Relaxed surfaces of MnFeAl12 (Amm2)

Miller indices refer to the conventional cell with roughly a = 8.7 Å, b = 7.4 Å, c = 6.4 Å. A slab's termination, or an adsorbate's site, needn't be the most stable one. Unless it was free, the lattice is the bulk crystal's, which may come from another functional.

A (211) slab (96 Al, 8 Fe and 8 Mn atoms), relaxed in r2SCAN with the first 40 atoms held:
112
Lattice="9.8239 0 0 -1.4731 13.0526 0 0 0 27.0785" pbc="T T F"
Al 2.082 8.985 11.571
Al 6.994 8.985 11.571
Al 2.063 4.237 11.739
Al 6.975 4.237 11.739
Mn 0.735 2.21 11.794
Mn 5.647 2.21 11.794
Fe -0.324 8.457 12.044
Fe 4.588 8.457 12.044
Al 3.278 6.442 12.081
Al 8.19 6.442 12.081
Al 3.246 1.685 12.265
Al 8.158 1.685 12.265
Al -0.405 4.177 12.972
Al 4.507 4.177 12.972
Al -1.141 10.688 12.956
Al 3.771 10.688 12.956
Al 1.327 11.92 13.028
Al 6.238 11.92 13.028
Al 0.398 0.365 13.45
Al 5.31 0.365 13.45
Al 0.753 6.692 13.628
Al 5.665 6.692 13.628
Al 3.278 8.204 14.043
Al 8.19 8.204 14.043
Al 1.575 2.91 14.109
Al 6.487 2.91 14.109
Al 0.838 9.422 14.092
Al 5.75 9.422 14.092
Al 2.818 5.371 14.815
Al 7.73 5.371 14.815
Al 2.8 0.623 14.984
Al 7.712 0.623 14.984
Mn -0.002 11.649 15.038
Mn 4.91 11.649 15.038
Al 4.015 2.829 15.325
Al 8.927 2.829 15.325
Fe 0.412 4.843 15.289
Fe 5.324 4.843 15.289
Al 2.51 11.124 15.509
Al 7.421 11.124 15.509
Al 0.657 0.823 7.316
Al 5.569 0.823 7.316
Al 3.104 2.186 7.321
Al 8.016 2.186 7.321
Al 0.634 3.476 7.591
Al 5.546 3.476 7.591
Al 0.026 10.202 7.705
Al 4.938 10.202 7.705
Al 1.265 7.863 8.252
Al 6.177 7.863 8.252
Al 1.41 12.603 8.326
Al 6.322 12.603 8.326
Mn 0.026 5.742 8.512
Mn 4.938 5.742 8.512
Al 2.502 10.079 8.754
Al 7.414 10.079 8.754
Al 2.477 5.314 8.868
Al 7.389 5.314 8.868
Fe -1.03 12.052 8.852
Fe 3.882 12.052 8.852
Al 3.752 7.803 9.601
Al 8.664 7.803 9.601
Al 4.479 1.268 9.727
Al 9.391 1.268 9.727
Al 2.023 2.495 9.735
Al 6.935 2.495 9.735
Al -0.386 3.978 10.268
Al 4.526 3.978 10.268
Al 0.015 10.296 10.421
Al 4.927 10.296 10.421
Al 0.85 6.561 10.839
Al 5.761 6.561 10.839
Al 2.531 11.787 10.796
Al 7.443 11.787 10.796
Al 0.091 13.047 10.847
Al 5.003 13.047 10.847
Al 0.311 0.523 16.246
Al 5.222 0.523 16.246
Al -0.422 7.055 16.208
Al 4.49 7.055 16.208
Al 2.066 8.337 16.297
Al 6.978 8.337 16.297
Al -0.341 9.82 16.68
Al 4.571 9.82 16.68
Al 1.569 3.074 16.798
Al 6.481 3.074 16.798
Al 4.079 4.569 17.33
Al 8.991 4.569 17.33
Al 1.622 5.794 17.312
Al 6.534 5.794 17.312
Al 0.871 12.371 17.481
Al 5.783 12.371 17.481
Al 3.573 1.772 18.282
Al 8.485 1.772 18.282
Mn 0.682 8.024 18.314
Mn 5.594 8.024 18.314
Al 2.1 10.069 18.326
Al 7.012 10.069 18.326
Fe 1.115 1.313 18.423
Fe 6.027 1.313 18.423
Al 3.172 7.478 18.824
Al 8.084 7.478 18.824
Al 3.369 12.309 18.789
Al 8.281 12.309 18.789
Al -0.352 9.965 19.416
Al 4.56 9.965 19.416
Al 0.526 3.403 19.473
Al 5.438 3.403 19.473
Al 2.94 4.693 19.692
Al 7.852 4.693 19.692
Al 0.465 6.036 19.747
Al 5.377 6.036 19.747

A (100) slab (48 Al, 4 Fe and 4 Mn atoms), relaxed in r2SCAN with the first 28 atoms held:
56
Lattice="6.4046 0 0 0 7.4492 0 0 0 30.8419" pbc="T T F"
Al 2.506 0 11.495
Al 5.708 3.725 11.495
Fe 0.497 0 12.814
Al 4.796 1.362 12.814
Al 1.593 2.363 12.814
Fe 3.7 3.725 12.814
Al 1.593 5.087 12.814
Al 4.796 6.087 12.814
Al 2.506 0 14.132
Al 5.708 3.725 14.132
Al 0.233 1.305 14.982
Al 3.435 2.419 14.982
Al 3.435 5.03 14.982
Al 0.233 6.144 14.982
Al 4.37 0 15.86
Al 1.168 3.725 15.86
Mn 0.002 0 17.174
Al 2.102 1.361 17.174
Al 5.305 2.364 17.174
Mn 3.205 3.725 17.174
Al 5.305 5.085 17.174
Al 2.102 6.088 17.174
Al 4.37 0 18.487
Al 1.168 3.725 18.487
Al 0.233 1.305 19.365
Al 3.435 2.419 19.365
Al 3.435 5.03 19.365
Al 0.233 6.144 19.365
Al 4.207 0 7.086
Al 1.005 3.725 7.086
Al 2.107 1.377 8.321
Al 5.309 2.347 8.321
Al 5.309 5.102 8.321
Al 2.107 6.072 8.321
Mn 6.369 0 8.404
Mn 3.167 3.725 8.404
Al 4.315 0 9.741
Al 1.113 3.725 9.741
Al 0.209 1.309 10.631
Al 3.412 2.416 10.631
Al 3.412 5.033 10.631
Al 0.209 6.141 10.631
Al 2.541 0 20.289
Al 5.743 3.725 20.289
Fe 0.498 0 21.483
Al 4.794 1.375 21.54
Al 1.591 2.35 21.54
Fe 3.701 3.725 21.483
Al 1.591 5.099 21.54
Al 4.794 6.074 21.54
Al 2.568 0 23.032
Al 5.771 3.725 23.032
Al 0.201 1.294 23.691
Al 3.404 2.431 23.691
Al 3.404 5.018 23.691
Al 0.201 6.156 23.691

A (131) slab (120 Al, 10 Fe and 10 Mn atoms), relaxed in r2SCAN with the first 54 atoms held:
140
Lattice="10.8189 0 0 -0.5552 17.1839 0 0 0 24.9829" pbc="T T F"
Al 0.967 0.213 10.453
Al 8.656 3.326 10.502
Al 5.783 3.539 10.543
Al 6.099 8.805 10.453
Al 2.969 11.918 10.502
Al 0.096 12.131 10.543
Al 9.598 5.929 10.581
Al 6.76 6.135 10.617
Al 3.911 14.521 10.581
Al 1.073 14.727 10.617
Al 9.291 0.645 10.661
Al 3.604 9.237 10.661
Al 3.887 6.3 10.758
Al 9.019 14.892 10.758
Mn 7.026 1.424 11.036
Mn 1.339 10.016 11.036
Al 3.093 1.62 11.13
Al 8.225 10.212 11.13
Al 1.333 5.64 11.615
Al 6.464 14.232 11.615
Al 10.256 8.449 11.73
Al 4.569 17.04 11.73
Al 3.382 3.895 12.224
Al 8.514 12.487 12.224
Fe 10.247 4.109 12.327
Fe 4.56 12.701 12.327
Al 7.702 7.821 12.602
Al 2.015 16.413 12.602
Al 7.995 4.865 12.691
Al 4.864 7.978 12.74
Al 2.308 13.457 12.691
Al 9.996 16.57 12.74
Al 0.675 1.989 12.819
Al 1.992 8.191 12.781
Al 5.807 10.581 12.819
Al 7.124 16.783 12.781
Al 8.656 2.194 12.855
Al 5.5 5.297 12.899
Al 2.969 10.786 12.855
Al -0.187 13.889 12.899
Al 5.783 2.359 12.996
Al 0.096 10.951 12.996
Mn 3.235 6.076 13.273
Mn 8.367 14.668 13.273
Al 10.121 6.272 13.368
Al 4.434 14.864 13.368
Al 3.228 1.699 13.853
Al 8.36 10.291 13.853
Al 1.333 4.508 13.968
Al 6.464 13.1 13.968
Al 10.409 8.547 14.462
Al 4.722 17.139 14.462
Fe 1.324 0.169 14.565
Fe 6.456 8.761 14.565
Al 3.031 5.094 7.209
Al 8.162 13.686 7.209
Al 1.166 7.766 7.293
Al 6.298 16.358 7.293
Al 4.914 3.072 7.787
Al 10.046 11.664 7.787
Fe 1.355 3.335 7.981
Al 9.759 3.911 8.016
Fe 6.487 11.926 7.981
Al 4.072 12.503 8.016
Al 9.477 6.946 8.122
Al 3.79 15.538 8.122
Al 10.67 1.353 8.214
Al 7.305 4.511 8.221
Al 6.661 7.289 8.229
Al 4.983 9.945 8.214
Al 1.618 13.103 8.221
Al 0.974 15.881 8.229
Al 3.798 7.497 8.307
Al 8.93 16.089 8.307
Al 2.675 1.309 8.408
Al 7.768 1.592 8.44
Al 7.807 9.901 8.408
Al 2.081 10.184 8.44
Mn 5.09 5.355 8.784
Al 0.888 5.553 8.785
Mn 10.222 13.947 8.784
Al 6.02 14.145 8.785
Al 5.203 0.852 9.249
Al 10.335 9.444 9.249
Al 3.109 3.93 9.589
Al 8.24 12.522 9.589
Al 1.546 7.783 9.977
Al 6.678 16.375 9.977
Fe 8.344 8.05 10.075
Fe 2.656 16.642 10.075
Al 0.572 3.126 10.354
Al 5.704 11.718 10.354
Al 9.558 3.852 14.751
Al 3.87 12.444 14.751
Al 9.923 0.939 15.03
Al 6.7 4.119 15.032
Al 3.831 4.266 14.969
Al 4.236 9.531 15.03
Al 1.013 12.711 15.032
Al 8.963 12.858 14.969
Al 7.418 1.308 15.106
Al 7.789 6.704 15.092
Al 4.923 6.783 15.084
Al 1.731 9.9 15.106
Al 2.102 15.296 15.092
Al 10.055 15.375 15.084
Al 2.115 6.985 15.289
Al 7.246 15.577 15.289
Mn 5.166 2.144 15.536
Mn 10.298 10.735 15.536
Al 1.183 2.381 15.708
Al 6.315 10.973 15.708
Al 10.468 6.004 16.182
Al 4.781 14.596 16.182
Al 3.218 0.668 16.288
Al 8.35 9.26 16.288
Fe 8.36 4.868 16.639
Fe 2.673 13.46 16.639
Al 5.819 8.368 17.048
Al 0.132 16.96 17.048
Al 5.724 0.314 17.197
Al 9.772 2.917 17.207
Al 1.748 4.469 17.201
Al 0.037 8.906 17.197
Al 4.085 11.509 17.207
Al 6.88 13.061 17.201
Al 7.028 2.884 17.315
Al 1.341 11.476 17.315
Al 8.666 0.312 17.42
Al 4.211 3.406 17.416
Al 6.267 5.584 17.445
Al 2.979 8.904 17.42
Al 9.343 11.998 17.416
Al 0.58 14.176 17.445
Al 3.78 6.212 17.574
Al 8.912 14.804 17.574
Al 8.576 7.057 17.725
Al 2.889 15.649 17.725
Mn 1.387 6.913 17.809
Mn 6.519 15.505 17.809

A (302) slab (120 Al, 10 Fe and 10 Mn atoms), relaxed in r2SCAN with the first 48 atoms held:
140
Lattice="7.4492 0 0 0 25.9478 0 0 0 24.3566" pbc="T T F"
Al 3.725 0.019 10.364
Al 1.305 1.3 10.385
Al 6.144 1.3 10.385
Al 3.725 2.559 10.39
Al 0 12.992 10.364
Al 2.419 14.274 10.385
Al 5.03 14.274 10.385
Al 0 15.533 10.39
Al 3.725 8.855 10.57
Al 0 21.829 10.57
Al 1.362 4.122 10.753
Al 6.087 4.122 10.753
Mn 0 10.601 10.76
Al 2.363 17.095 10.753
Al 5.087 17.095 10.753
Mn 3.725 23.575 10.76
Al 2.419 6.587 11.444
Al 5.03 6.587 11.444
Al 1.305 19.56 11.444
Al 6.144 19.56 11.444
Fe 0 2.562 12.169
Al 1.361 9.046 12.171
Al 6.088 9.046 12.171
Fe 3.725 15.536 12.169
Al 2.364 22.02 12.171
Al 5.085 22.02 12.171
Al 3.725 4.332 12.343
Al 0 17.306 12.343
Al 0 0.188 12.542
Al 3.725 10.621 12.516
Al 1.305 11.903 12.537
Al 6.144 11.903 12.537
Al 3.725 13.162 12.542
Al 0 23.595 12.516
Al 2.419 24.877 12.537
Al 5.03 24.877 12.537
Al 0 6.484 12.722
Al 3.725 19.458 12.722
Al 2.363 1.75 12.905
Al 5.087 1.75 12.905
Mn 3.725 8.23 12.912
Al 1.362 14.724 12.905
Al 6.087 14.724 12.905
Mn 0 21.204 12.912
Al 1.305 4.215 13.597
Al 6.144 4.215 13.597
Al 2.419 17.189 13.597
Al 5.03 17.189 13.597
Al 2.45 11.126 7.404
Al 4.999 11.126 7.404
Al 1.274 24.1 7.404
Al 6.175 24.1 7.404
Fe 0 7.29 7.931
Al 3.725 8.729 7.854
Fe 3.725 20.264 7.931
Al 0 21.703 7.854
Al 2.33 0.829 7.963
Al 5.119 0.829 7.963
Al 0 2.312 8.036
Al 1.394 13.803 7.963
Al 6.055 13.803 7.963
Al 3.725 15.286 8.036
Al 0 4.898 8.217
Al 0 11.266 8.206
Al 3.725 17.872 8.217
Al 3.725 24.239 8.206
Al 2.381 3.585 8.282
Al 5.068 3.585 8.282
Al 1.344 16.559 8.282
Al 6.106 16.559 8.282
Al 2.331 6.484 8.64
Al 5.118 6.484 8.64
Mn 3.725 12.939 8.604
Al 1.393 19.458 8.64
Al 6.056 19.458 8.64
Mn 0 25.913 8.604
Al 1.333 9.03 9.168
Al 6.116 9.03 9.168
Al 2.391 22.004 9.168
Al 5.058 22.004 9.168
Fe 3.725 4.919 10.003
Fe 0 17.893 10.003
Al 2.367 11.427 10.12
Al 5.082 11.427 10.12
Al 1.357 24.401 10.12
Al 6.092 24.401 10.12
Al 0 6.778 10.23
Al 3.725 19.752 10.23
Fe 3.725 0.178 14.307
Al 2.38 6.653 14.339
Al 5.069 6.653 14.339
Fe 0 13.152 14.307
Al 1.345 19.627 14.339
Al 6.104 19.627 14.339
Al 0 1.957 14.591
Al 0 10.807 14.638
Al 3.725 14.93 14.591
Al 3.725 23.781 14.638
Al 0 8.297 14.674
Al 2.439 9.469 14.69
Al 5.01 9.469 14.69
Al 3.725 21.271 14.674
Al 1.286 22.443 14.69
Al 6.164 22.443 14.69
Al 3.725 4.043 14.859
Al 0 17.017 14.859
Al 2.287 12.317 14.966
Al 5.162 12.317 14.966
Al 1.438 25.291 14.966
Al 6.012 25.291 14.966
Mn 0 5.876 15.144
Mn 3.725 18.85 15.144
Al 2.358 1.767 15.898
Al 5.091 1.767 15.898
Al 1.366 14.741 15.898
Al 6.083 14.741 15.898
Fe 3.725 10.883 16.311
Fe 0 23.857 16.311
Al 1.453 4.36 16.453
Al 5.996 4.36 16.453
Al 2.271 17.334 16.453
Al 5.178 17.334 16.453
Al 1.351 7.376 16.822
Al 6.099 7.376 16.822
Al 0 12.533 16.787
Al 2.374 20.35 16.822
Al 5.075 20.35 16.822
Al 3.725 25.506 16.787
Al 0 0.43 16.937
Al 3.725 5.997 16.901
Al 3.725 13.404 16.937
Al 0 18.971 16.901
Al 1.427 10.172 17.052
Al 6.022 10.172 17.052
Al 2.298 23.146 17.052
Al 5.151 23.146 17.052
Al 3.725 8.665 17.191
Al 0 21.638 17.191
Mn 3.725 3.483 17.304
Mn 0 16.457 17.304

A (012) slab (96 Al, 8 Fe and 8 Mn atoms, net moment 1.2 μB), relaxed in r2SCAN with the first 42 atoms held:
112
Lattice="8.7195 0 0 0 16.2166 0 0 0 25.9758" pbc="T T F"
Fe 4.36 2.726 11.012
Al 4.36 5.329 11.086
Al 2.191 1.422 11.284
Al 6.528 1.422 11.284
Al 3.041 15.049 11.386
Al 5.679 15.049 11.386
Al 4.36 12.518 11.481
Al 1.314 11.099 11.628
Al 7.406 11.099 11.628
Al 0 13.64 11.553
Al 2.191 8.507 11.724
Al 6.528 8.507 11.724
Al 0 4.61 11.949
Mn 0 7.217 12.028
Fe 4.36 7.412 12.483
Al 4.36 10.016 12.557
Al 2.191 6.109 12.755
Al 6.528 6.109 12.755
Al 3.041 3.519 12.857
Al 5.679 3.519 12.857
Al 4.36 0.988 12.952
Al 0 2.11 13.024
Al 1.314 15.785 13.099
Al 7.406 15.785 13.099
Al 2.191 13.193 13.195
Al 6.528 13.193 13.195
Al 0 9.296 13.42
Mn 0 11.903 13.499
Fe 4.36 12.099 13.954
Al 4.36 14.702 14.028
Al 2.191 10.795 14.226
Al 6.528 10.795 14.226
Al 3.041 8.206 14.328
Al 5.679 8.206 14.328
Al 4.36 5.675 14.423
Al 0 6.796 14.495
Al 1.314 4.255 14.57
Al 7.406 4.255 14.57
Al 2.191 1.663 14.666
Al 6.528 1.663 14.666
Al 0 13.983 14.891
Mn 0 0.373 14.97
Al 1.471 13.136 7.215
Al 7.248 13.136 7.215
Al 2.305 10.654 7.256
Al 6.414 10.654 7.256
Mn 0 9.273 7.461
Al 0 15.982 7.505
Al 0 6.675 7.582
Al 2.312 8.156 8.106
Al 6.408 8.156 8.106
Fe 4.36 9.654 8.146
Al 2.959 5.561 8.218
Al 5.76 5.561 8.218
Al 4.36 12.171 8.205
Al 1.533 1.733 8.566
Al 7.187 1.733 8.566
Al 4.36 3.22 8.618
Al 0 4.295 8.624
Al 2.314 15.339 8.729
Al 6.406 15.339 8.729
Al 0 11.431 8.953
Mn 0 14.023 9.012
Al 4.36 0.638 9.611
Fe 4.36 14.247 9.592
Al 2.197 12.952 9.841
Al 6.522 12.952 9.841
Al 4.36 7.783 9.92
Al 3.007 10.317 9.914
Al 5.713 10.317 9.914
Al 1.36 6.44 10.121
Al 7.36 6.44 10.121
Al 0 8.902 10.056
Al 2.213 3.857 10.252
Al 6.507 3.857 10.252
Al 0 16.171 10.393
Mn 0 2.538 10.462
Fe 4.36 0.537 15.48
Al 4.36 3.128 15.557
Al 2.167 15.447 15.703
Al 6.552 15.447 15.703
Al 4.36 10.369 15.835
Al 3.013 12.873 15.8
Al 5.706 12.873 15.8
Al 2.188 6.346 16.113
Al 6.532 6.346 16.113
Al 1.358 8.98 16.101
Al 7.362 8.98 16.101
Al 0 11.546 16.056
Al 0 2.435 16.373
Mn 0 5.069 16.477
Fe 4.36 5.268 16.861
Al 4.36 7.816 17.017
Al 2.105 3.893 17.16
Al 6.614 3.893 17.16
Al 4.36 15.037 17.333
Al 2.919 1.356 17.384
Al 5.8 1.356 17.384
Al 0 15.997 17.358
Al 1.43 13.689 17.741
Al 7.29 13.689 17.741
Al 2.18 11.111 17.781
Al 6.539 11.111 17.781
Al 0 7.134 17.913
Mn 0 9.756 18.09
Fe 4.36 10.018 18.251
Al 4.36 12.626 18.317
Al 4.36 3.449 18.495
Al 2.835 6.006 18.697
Al 5.884 6.006 18.697
Al 2.267 8.595 18.695
Al 6.452 8.595 18.695

A (101) slab (48 Al, 4 Fe and 4 Mn atoms, net moment 1 μB), relaxed in r2SCAN with the first 24 atoms held:
56
Lattice="7.4492 0 0 0 10.8189 0 0 0 24.5472" pbc="T T F"
Al 3.725 9.891 10.74
Al 1.362 0.675 10.785
Al 6.087 0.675 10.785
Al 2.419 3.228 10.973
Al 5.03 3.228 10.973
Al 1.305 8.656 10.986
Al 6.144 8.656 10.986
Al 1.361 5.783 11.196
Al 6.088 5.783 11.196
Al 3.725 7.395 11.22
Mn 3.725 5.13 12.084
Al 0 3.382 12.245
Al 3.725 1.197 12.302
Fe 0 10.247 12.483
Al 0 7.995 13.321
Al 2.363 9.598 13.366
Al 5.087 9.598 13.366
Al 1.305 1.333 13.554
Al 6.144 1.333 13.554
Al 2.419 6.76 13.567
Al 5.03 6.76 13.567
Al 2.364 3.887 13.777
Al 5.085 3.887 13.777
Al 0 5.5 13.801
Al 3.725 4.893 7.002
Fe 0 3.261 7.382
Al 0 0.993 8.169
Al 2.348 2.688 8.221
Al 5.101 2.688 8.221
Al 1.312 5.237 8.215
Al 6.137 5.237 8.215
Al 0 9.229 8.503
Al 2.382 10.517 8.455
Al 5.068 10.517 8.455
Al 2.338 7.736 8.669
Al 5.111 7.736 8.669
Mn 0 7.03 9.493
Al 3.725 5.237 9.598
Al 0 3.233 9.732
Fe 3.725 1.33 9.869
Mn 0 3.196 14.741
Al 3.725 1.379 14.826
Al 0 10.206 14.904
Fe 3.725 8.34 15
Al 1.406 7.654 15.89
Al 6.043 7.654 15.89
Al 3.725 6.203 16.036
Al 1.336 4.919 16.14
Al 6.114 4.919 16.14
Al 2.421 10.094 16.288
Al 5.029 10.094 16.288
Al 1.419 1.88 16.352
Al 6.03 1.88 16.352
Al 3.725 3.613 16.414
Mn 3.725 1.287 17.36
Al 0 9.524 17.422

A (031) slab (120 Al, 10 Fe and 10 Mn atoms), relaxed in r2SCAN with the first 48 atoms held:
140
Lattice="8.7195 0 0 0 20.6072 0 0 0 25.6769" pbc="T T F"
Al 1.314 10.046 10.855
Al 7.406 10.046 10.855
Al 1.314 20.349 10.855
Al 7.406 20.349 10.855
Al 0 4.091 11.082
Al 0 14.395 11.082
Al 0 7.44 11.304
Al 0 17.743 11.304
Mn 0 1.642 11.591
Mn 0 11.945 11.591
Fe 4.36 2.103 11.77
Fe 4.36 12.407 11.77
Al 4.36 6.603 12.054
Al 4.36 16.906 12.054
Al 4.36 9.95 12.279
Al 4.36 20.254 12.279
Al 3.041 3.976 12.496
Al 5.679 3.976 12.496
Al 3.041 14.279 12.496
Al 5.679 14.279 12.496
Al 2.191 8.3 12.773
Al 6.528 8.3 12.773
Al 2.191 18.603 12.773
Al 6.528 18.603 12.773
Al 2.191 1.384 12.892
Al 6.528 1.384 12.892
Al 2.191 11.688 12.892
Al 6.528 11.688 12.892
Al 1.314 5.714 13.17
Al 7.406 5.714 13.17
Al 1.314 16.017 13.17
Al 7.406 16.017 13.17
Al 0 10.063 13.397
Al 0 20.366 13.397
Al 0 3.108 13.619
Al 0 13.411 13.619
Mn 0 7.613 13.907
Mn 0 17.917 13.907
Fe 4.36 8.075 14.085
Fe 4.36 18.378 14.085
Al 4.36 2.271 14.369
Al 4.36 12.574 14.369
Al 4.36 5.618 14.594
Al 4.36 15.922 14.594
Al 3.041 9.947 14.812
Al 5.679 9.947 14.812
Al 3.041 20.251 14.812
Al 5.679 20.251 14.812
Fe 4.36 0.36 7.299
Fe 4.36 10.664 7.299
Al 4.36 4.835 7.609
Al 4.36 15.139 7.609
Al 3.032 2.355 7.709
Al 5.688 2.355 7.709
Al 4.36 8.282 7.73
Al 3.032 12.659 7.709
Al 5.688 12.659 7.709
Al 4.36 18.586 7.73
Al 2.125 6.762 8.123
Al 6.595 6.762 8.123
Al 2.125 17.066 8.123
Al 6.595 17.066 8.123
Al 2.164 10.04 8.181
Al 6.556 10.04 8.181
Al 2.164 20.344 8.181
Al 6.556 20.344 8.181
Al 1.331 4.106 8.367
Al 7.388 4.106 8.367
Al 1.331 14.41 8.367
Al 7.388 14.41 8.367
Al 0 8.441 8.822
Al 0 18.744 8.822
Al 0 1.461 8.914
Al 0 11.764 8.914
Mn 0 5.961 9.251
Mn 0 16.265 9.251
Fe 4.36 6.448 9.448
Fe 4.36 16.752 9.448
Al 4.36 0.684 9.766
Al 4.36 10.987 9.766
Al 4.36 3.901 10.018
Al 4.36 14.204 10.018
Al 3.057 8.329 10.211
Al 5.663 8.329 10.211
Al 3.057 18.632 10.211
Al 5.663 18.632 10.211
Al 2.182 2.342 10.43
Al 6.538 2.342 10.43
Al 2.182 12.645 10.43
Al 6.538 12.645 10.43
Al 2.197 5.689 10.531
Al 6.523 5.689 10.531
Al 2.197 15.992 10.531
Al 6.523 15.992 10.531
Al 2.197 3.993 15.127
Al 6.522 3.993 15.127
Al 2.197 14.297 15.127
Al 6.522 14.297 15.127
Al 2.189 7.341 15.231
Al 6.53 7.341 15.231
Al 2.189 17.645 15.231
Al 6.53 17.645 15.231
Al 1.295 1.355 15.484
Al 7.424 1.355 15.484
Al 1.295 11.659 15.484
Al 7.424 11.659 15.484
Al 0 5.808 15.683
Al 0 16.112 15.683
Al 0 9.047 15.931
Al 0 19.351 15.931
Mn 0 3.295 16.246
Mn 0 13.599 16.246
Fe 4.36 3.77 16.363
Fe 4.36 14.073 16.363
Al 4.36 8.208 16.726
Al 4.36 18.512 16.726
Al 4.36 1.319 16.865
Al 4.36 11.623 16.865
Al 3.031 5.583 17.254
Al 5.688 5.583 17.254
Al 3.031 15.887 17.254
Al 5.688 15.887 17.254
Al 2.284 2.95 17.545
Al 6.435 2.95 17.545
Al 2.243 9.999 17.533
Al 6.477 9.999 17.533
Al 2.284 13.254 17.545
Al 6.435 13.254 17.545
Al 2.243 20.303 17.533
Al 6.477 20.303 17.533
Al 0 1.492 18.009
Al 1.331 7.345 17.981
Al 7.388 7.345 17.981
Al 0 11.796 18.009
Al 1.331 17.649 17.981
Al 7.388 17.649 17.981
Al 0 4.895 18.117
Al 0 15.198 18.117
Mn 0 9.381 18.515
Mn 0 19.684 18.515

A (012) slab (96 Al, 8 Fe and 8 Mn atoms, net moment 0.3 μB), relaxed in r2SCAN with the first 42 atoms held:
112
Lattice="8.7195 0 0 0 16.2166 0 0 0 25.9533" pbc="T T F"
Fe 4.36 14.628 11.084
Al 4.36 1.015 11.158
Al 2.191 13.325 11.356
Al 6.528 13.325 11.356
Al 3.041 10.735 11.458
Al 5.679 10.735 11.458
Al 4.36 8.204 11.553
Al 0 9.325 11.625
Al 1.314 6.785 11.7
Al 7.406 6.785 11.7
Al 2.191 4.193 11.796
Al 6.528 4.193 11.796
Al 0 0.296 12.021
Mn 0 2.903 12.1
Fe 4.36 3.098 12.555
Al 4.36 5.702 12.629
Al 2.191 1.794 12.827
Al 6.528 1.794 12.827
Al 3.041 15.422 12.929
Al 5.679 15.422 12.929
Al 4.36 12.89 13.024
Al 0 14.012 13.096
Al 1.314 11.471 13.171
Al 7.406 11.471 13.171
Al 2.191 8.879 13.267
Al 6.528 8.879 13.267
Al 0 4.982 13.492
Mn 0 7.589 13.571
Fe 4.36 7.785 14.026
Al 4.36 10.388 14.1
Al 2.191 6.481 14.298
Al 6.528 6.481 14.298
Al 3.041 3.891 14.4
Al 5.679 3.891 14.4
Al 4.36 1.36 14.495
Al 0 2.482 14.567
Al 1.314 16.158 14.642
Al 7.406 16.158 14.642
Al 2.191 13.566 14.738
Al 6.528 13.566 14.738
Al 0 9.669 14.963
Mn 0 12.276 15.042
Al 1.824 9.019 7.238
Al 6.896 9.019 7.238
Al 4.36 10.18 7.172
Al 2.296 6.33 7.327
Al 6.423 6.33 7.327
Mn 0 4.959 7.525
Al 0 11.675 7.532
Al 0 2.354 7.647
Al 2.316 3.824 8.17
Al 6.403 3.824 8.17
Fe 4.36 5.293 8.246
Al 2.95 1.234 8.283
Al 5.77 1.234 8.283
Al 4.36 7.736 8.31
Al 1.494 13.666 8.633
Al 7.226 13.666 8.633
Al 4.36 15.129 8.692
Al 0 16.204 8.713
Al 0 7.194 8.823
Al 2.284 11.106 8.842
Al 6.436 11.106 8.842
Mn 0 9.722 9.007
Fe 4.36 9.926 9.662
Al 4.36 12.577 9.724
Al 2.166 8.648 9.919
Al 6.554 8.648 9.919
Al 4.36 3.472 10.001
Al 2.992 5.993 9.985
Al 5.728 5.993 9.985
Al 0 4.654 10.132
Al 1.354 2.145 10.182
Al 7.366 2.145 10.182
Al 2.209 15.764 10.332
Al 6.51 15.764 10.332
Al 0 11.856 10.457
Mn 0 14.438 10.559
Fe 4.36 12.427 15.58
Al 2.184 11.066 15.712
Al 6.536 11.066 15.712
Al 4.36 14.99 15.729
Al 4.36 6.048 15.904
Al 3.021 8.532 15.877
Al 5.698 8.532 15.877
Al 0 7.235 16.133
Al 2.191 2.031 16.157
Al 6.529 2.031 16.157
Al 1.357 4.671 16.17
Al 7.363 4.671 16.17
Al 0 14.393 16.475
Mn 0 0.756 16.598
Fe 4.36 0.965 16.972
Al 4.36 3.534 17.078
Al 2.211 15.79 17.284
Al 6.508 15.79 17.284
Al 4.36 10.737 17.415
Al 2.631 13.129 17.382
Al 6.089 13.129 17.382
Al 0 11.662 17.456
Al 1.434 9.369 17.804
Al 7.286 9.369 17.804
Al 2.179 6.806 17.857
Al 6.54 6.806 17.857
Al 0 2.864 18.003
Mn 0 5.465 18.144
Fe 4.36 5.732 18.327
Al 4.36 8.327 18.4
Al 2.85 1.768 18.727
Al 5.869 1.768 18.727
Al 2.26 4.325 18.783
Al 6.459 4.325 18.783
